Relaxed surfaces of AgCd2InS4 (Pmn21)

Miller indices refer to the conventional cell with roughly a = 8.2 Å, b = 7.2 Å, c = 6.7 Å. A slab's termination, or an adsorbate's site, needn't be the most stable one. Unless it was free, the lattice is the bulk crystal's, which may come from another functional.

A (110) slab with CO added as an adsorbate (Ag4CCd8In4OS16), relaxed in r2SCAN with the first 16 atoms held:
34
Lattice="6.755 0 0 0 10.9565 0 0 0 24.2778" pbc="T T F"
S 2.586 10.351 5.892
S 5.891 7.596 6.326
Ag 0.283 9.77 6.524
Cd 3.604 8.331 6.819
S 2.547 3.171 7.202
S 5.812 0.772 7.725
In 3.295 0.874 7.69
Cd 0.2 2.963 7.898
In 6.694 7.002 8.543
S 2.416 6.94 8.553
Cd 3.336 4.641 9.102
S 5.876 4.74 9.224
S 2.504 0.057 9.926
Cd 6.699 10.859 9.97
Ag 3.32 8.609 10.259
S 5.883 8.499 10.367
S 2.511 3.917 11.413
Ag 6.701 3.84 11.525
Cd 3.326 1.543 11.823
S 5.886 1.43 11.85
S 2.512 7.729 12.561
Cd 6.72 7.81 12.674
In 3.303 5.454 13.204
S 5.784 5.513 13.222
In 6.662 0.608 14.081
S 2.426 0.696 14.065
Cd 3.501 9.391 14.139
S 5.943 9.265 14.598
Cd 0.222 4.11 14.937
Ag 3.629 2.674 15.234
S 2.503 4.869 15.436
S 5.941 2.102 15.874
C 2.5 8.561 16.371
O 2.066 8.3 17.372

A (110) slab with CO added as an adsorbate (Ag4CCd8In4OS16), relaxed in r2SCAN with the first 16 atoms held:
34
Lattice="6.755 0 0 0 10.9565 0 0 0 24.2778" pbc="T T F"
S 2.586 10.351 5.892
S 5.891 7.596 6.326
Ag 0.283 9.77 6.524
Cd 3.604 8.331 6.819
S 2.547 3.171 7.202
S 5.812 0.772 7.725
In 3.295 0.874 7.69
Cd 0.2 2.963 7.898
In 6.694 7.002 8.543
S 2.416 6.94 8.553
Cd 3.336 4.641 9.102
S 5.876 4.74 9.224
S 2.504 0.057 9.926
Cd 6.699 10.859 9.97
Ag 3.32 8.609 10.259
S 5.883 8.499 10.367
S 2.513 3.94 11.412
Ag 6.708 3.827 11.511
S 5.879 1.43 11.843
Cd 3.322 1.582 11.801
S 2.506 7.672 12.563
Cd 6.724 7.809 12.678
S 5.809 5.503 13.215
In 3.338 5.408 13.251
Cd 3.563 9.484 13.855
S 2.427 0.721 14.034
In 6.663 0.627 14.081
S 5.911 9.286 14.566
Cd 0.244 4.126 14.941
S 2.551 4.784 15.455
Ag 3.451 2.42 15.831
S 5.962 2.12 15.875
C 2.524 1.987 17.734
O 2.109 2.249 18.751
